Relaxed surfaces of CaCl2 (Pbca)

Miller indices refer to the conventional cell with roughly a = 12.9 Å, b = 7.0 Å, c = 6.7 Å. A slab's termination, or an adsorbate's site, needn't be the most stable one. Unless it was free, the lattice is the bulk crystal's, which may come from another functional.

A (211) slab (24 Ca and 48 Cl atoms), relaxed in r2SCAN:
72
Lattice="9.5941 0 0 -0.3139 16.2117 0 0 0 26.1778" pbc="T T F"
Cl 1.081 0.644 7.536
Cl 8.132 3.412 7.937
Cl 9.276 7.1 7.944
Cl 6.751 15.187 7.853
Cl 3.501 11.266 8.094
Cl 3.386 3.824 8.226
Cl 8.194 11.693 8.288
Cl 3.231 14.565 8.813
Ca 5.637 13.049 8.93
Cl 5.656 7.316 8.969
Ca 3.148 1.121 9.117
Ca 0.642 4.814 9.057
Ca 8.549 0.805 9.157
Ca 7.987 9.042 9.235
Ca 1.223 12.711 9.245
Ca 5.89 4.47 9.3
Ca 3.581 9.002 9.681
Cl 5.853 1.742 9.882
Cl 0.972 9.951 9.958
Cl 5.831 10.485 10.413
Cl -0.269 14.674 10.436
Cl 1.107 2.453 10.481
Cl 2.224 6.636 10.458
Cl 8.085 5.056 10.897
Cl 5.721 13.999 11.474
Cl 4.575 4.287 11.77
Cl 2.26 12.457 11.787
Cl 3.468 0.419 11.861
Cl 8.275 8.468 11.953
Cl 8.276 1.022 12.204
Cl 3.501 9.096 12.444
Cl 8.26 11.763 12.734
Ca 5.655 1.944 12.811
Ca 0.913 10.203 12.77
Ca 8.032 14.51 12.928
Ca 3.122 6.233 13.031
Ca 6.158 9.979 13.147
Ca 1.248 1.701 13.25
Cl 1.02 4.449 13.444
Ca 8.367 6.008 13.408
Ca 3.625 14.268 13.367
Cl 5.779 7.116 13.734
Cl 1.004 15.19 13.974
Cl 1.005 7.743 14.225
Cl 5.812 15.793 14.317
Cl 7.02 3.754 14.391
Cl 4.705 11.925 14.408
Cl 3.559 2.213 14.703
Cl 1.196 11.156 15.281
Cl 9.55 1.537 15.742
Cl 7.056 9.576 15.72
Cl 8.173 13.758 15.697
Cl 3.45 5.726 15.765
Cl 8.309 6.261 16.22
Cl 3.427 14.47 16.296
Ca 5.699 7.21 16.497
Ca 8.057 3.501 16.932
Ca 1.293 7.17 16.942
Ca 3.39 11.742 16.877
Ca 0.731 15.406 17.021
Ca 8.638 11.398 17.12
Ca 6.132 15.091 17.06
Ca 3.643 3.163 17.248
Cl 3.624 8.895 17.209
Cl 6.049 1.647 17.365
Cl 1.087 4.519 17.889
Cl 5.894 12.388 17.952
Cl 5.779 4.946 18.084
Cl 0.004 9.112 18.234
Cl 1.149 12.799 18.241
Cl 2.529 1.025 18.325
Cl 8.199 15.568 18.642

A (001) slab (16 Ca and 32 Cl atoms), relaxed in r2SCAN:
48
Lattice="6.8941 0 0 0 13.0717 0 0 0 29.7379" pbc="T T F"
Cl 0.876 2.549 7.937
Cl 4.323 3.987 7.937
Ca 3.235 1.765 8.866
Ca 6.682 4.771 8.866
Cl 5.261 0.196 9.764
Cl 1.814 6.34 9.764
Cl 5.294 6.954 9.804
Cl 1.847 12.653 9.804
Cl 2.574 2.778 11.261
Cl 6.021 3.758 11.261
Ca 0.263 1.255 11.534
Ca 3.711 5.281 11.534
Ca 0.286 7.914 11.539
Ca 3.733 11.693 11.539
Cl 2.642 9.228 12.09
Cl 6.089 10.379 12.09
Cl 5.06 0.411 13.196
Cl 1.613 6.125 13.196
Cl 5.201 6.922 13.227
Cl 1.754 12.685 13.227
Cl 0.684 2.6 14.372
Cl 4.131 3.936 14.372
Ca 3.089 8.071 14.715
Ca 6.537 11.536 14.715
Ca 3.089 1.536 15.022
Ca 6.537 5 15.022
Cl 0.684 9.136 15.366
Cl 4.131 10.472 15.366
Cl 5.201 0.386 16.511
Cl 1.754 6.15 16.511
Cl 5.06 6.947 16.542
Cl 1.613 12.66 16.542
Cl 2.642 2.692 17.648
Cl 6.089 3.844 17.648
Ca 0.286 1.379 18.198
Ca 3.733 5.157 18.198
Ca 0.263 7.791 18.204
Ca 3.711 11.817 18.204
Cl 2.574 9.314 18.477
Cl 6.021 10.294 18.477
Cl 5.294 0.418 19.934
Cl 1.847 6.117 19.934
Cl 5.261 6.731 19.974
Cl 1.814 12.876 19.974
Ca 3.235 8.3 20.872
Ca 6.682 11.307 20.872
Cl 0.876 9.085 21.801
Cl 4.323 10.523 21.801

A (111) slab (24 Ca and 48 Cl atoms), relaxed in r2SCAN with the first 26 atoms held:
72
Lattice="9.5941 0 0 4.6401 13.9233 0 0 0 28.7856" pbc="T T F"
Cl 9.179 5.401 12.011
Cl 9.382 13.475 12.273
Ca 7.805 7.681 12.655
Cl 8.131 1.732 13.084
Ca 3.445 7.535 13.053
Cl 10.459 8.696 13.077
Cl 3.342 2.438 13.335
Cl 5.654 9.397 13.342
Cl 5.746 13.088 13.328
Cl 5.697 6.027 13.597
Ca 10.282 3.485 13.67
Ca 5.922 3.34 14.068
Cl 11.859 11.585 14.133
Cl 2.061 5.64 14.652
Ca 7.998 13.886 14.718
Ca 13.233 13.74 15.116
Cl 8.223 11.198 15.189
Cl 8.266 7.828 15.443
Cl 5.939 0.864 15.451
Cl 8.174 4.138 15.457
Cl 1.149 1.57 15.701
Cl 3.462 8.529 15.709
Ca 10.475 9.69 15.733
Ca 6.116 9.545 16.13
Cl 4.538 3.75 16.513
Cl 4.742 11.824 16.774
Cl 4.489 6.742 7.253
Cl 10.147 7.168 8.232
Cl 5.593 10.037 8.515
Cl 3.134 3.491 8.568
Cl 8.052 3.904 8.615
Ca 3.095 8.494 8.681
Cl 5.711 0.923 8.842
Ca 8.164 9.107 8.766
Cl 10.587 10.451 8.765
Ca 5.396 4.982 9.049
Cl 6.875 13.25 9.55
Ca 10.49 4.81 9.583
Cl 6.839 7.127 10.11
Ca 7.781 1.676 10.294
Ca 3.619 1.398 10.468
Cl 3.153 6.251 10.595
Cl 12.834 12.924 10.629
Cl 0.912 2.428 10.913
Cl 3.396 9.606 11.114
Ca 5.568 11.499 11.053
Cl 5.744 3.363 11.239
Cl 8.133 10.189 11.216
Ca 10.788 11.276 11.534
Ca 3.132 5.95 17.252
Cl 8.176 13.862 17.546
Cl 5.787 7.036 17.57
Ca 8.352 5.726 17.733
Cl 10.525 7.619 17.671
Cl 8.369 0.874 17.873
Cl 10.681 4.302 18.157
Cl 10.767 10.974 18.19
Ca 5.662 1.904 18.318
Ca 1.499 1.626 18.491
Cl 7.081 10.099 18.676
Cl 7.045 3.975 19.236
Ca 13.024 12.415 19.202
Ca 8.525 12.243 19.736
Cl 3.57 2.379 19.943
Cl 3.333 6.775 20.021
Ca 5.757 8.118 20.019
Ca 10.826 8.731 20.105
Cl 5.868 13.321 20.171
Cl 10.787 13.735 20.217
Cl 8.328 7.189 20.271
Cl 3.773 10.057 20.553
Cl 9.431 10.483 21.532

A (210) slab (24 Ca and 48 Cl atoms), relaxed in r2SCAN:
72
Lattice="6.6722 0 0 0 18.9997 0 0 0 27.5438" pbc="T T F"
Cl 0.055 0.78 7.542
Cl 3.281 10.28 7.542
Cl 0.809 4.4 7.61
Cl 2.527 13.9 7.61
Cl 3.446 1.132 7.655
Cl 6.562 10.631 7.655
Ca 5.1 8.367 8.215
Ca 4.908 17.866 8.215
Ca 5.271 3.102 8.323
Ca 4.737 12.602 8.323
Cl 4.165 5.782 8.44
Cl 5.844 15.282 8.44
Cl 0.908 7.724 9.131
Cl 2.428 17.224 9.131
Ca 1.64 0.797 9.808
Ca 1.696 10.296 9.808
Ca 1.788 5.261 9.971
Ca 1.549 14.761 9.971
Cl 3.413 3.011 10.44
Cl 6.595 12.51 10.44
Cl 4.187 9.042 10.588
Cl 5.822 18.542 10.588
Cl 0.084 2.994 10.654
Cl 3.252 12.494 10.654
Cl 6.645 5.951 12.206
Cl 3.363 15.451 12.206
Cl 3.326 6.075 12.318
Cl 0.91 9.45 12.333
Cl 0.01 15.575 12.318
Cl 2.426 18.95 12.333
Ca 4.883 3.713 12.735
Ca 5.125 13.213 12.735
Ca 5.129 8.21 13.01
Ca 4.879 17.71 13.01
Cl 5.687 1.27 13.676
Cl 4.321 10.77 13.676
Cl 2.351 3.226 13.868
Cl 0.985 12.726 13.868
Ca 1.543 5.786 14.534
Ca 1.793 15.286 14.534
Ca 1.547 0.783 14.808
Ca 1.789 10.283 14.808
Cl 5.762 4.546 15.211
Cl 3.346 7.922 15.225
Cl 4.246 14.046 15.211
Cl 6.662 17.421 15.225
Cl 0.027 8.045 15.338
Cl 3.309 17.545 15.338
Cl 3.42 1.502 16.89
Cl 6.589 11.002 16.89
Cl 2.486 4.954 16.955
Cl 0.85 14.454 16.955
Cl 0.077 1.486 17.104
Cl 3.259 10.986 17.104
Ca 4.885 8.735 17.573
Ca 5.124 18.235 17.573
Ca 4.976 3.7 17.736
Ca 5.032 13.2 17.736
Cl 5.765 6.272 18.413
Cl 4.244 15.772 18.413
Cl 2.508 8.214 19.104
Cl 0.829 17.714 19.104
Ca 1.935 1.395 19.221
Ca 1.401 10.894 19.221
Ca 1.572 5.63 19.329
Ca 1.764 15.13 19.329
Cl 4.145 0.097 19.934
Cl 0.11 3.365 19.889
Cl 5.863 9.597 19.934
Cl 3.226 12.865 19.889
Cl 3.391 3.717 20.002
Cl 6.617 13.216 20.002
